Relaxed crystal structures

Be2TeSe (Pmc21), relaxed in r2SCAN+rVV10:
{"group": "Pmc2_1", "cell": {"a": 3.808, "b": 6.585, "c": 6.277}, "sites": [["Te", "2a", 0, 0.33, 0], ["Se", "2b", 0.5, 0.8383, -0.0002], ["Be", "2a", 0, 0.3158, 0.3872], ["Be", "2b", 0.5, 0.8497, 0.3592]]}

LiAlTeSe (Pna21), relaxed in r2SCAN+rVV10:
{"group": "Pna2_1", "cell": {"a": 7.33, "b": 8.546, "c": 6.715}, "sites": [["Te", "4a", 0.0998, 0.1309, -0.011], ["Se", "4a", 0.0616, 0.6166, 0.0027], ["Li", "4a", 0.1056, 0.1357, 0.4003], ["Al", "4a", 0.0636, 0.617, 0.3612]]}

Be2TeSe (Cmmm), relaxed in r2SCAN+rVV10:
{"group": "Cmmm", "cell": {"a": 9.512, "b": 9.016, "c": 3.837}, "sites": [["Te", "4g", 0.1941, 0, 0], ["Be", "4h", 0.3444, 0, 0.5], ["Be", "4i", 0, 0.1825, 0], ["Se", "4j", 0, 0.3119, 0.5]]}
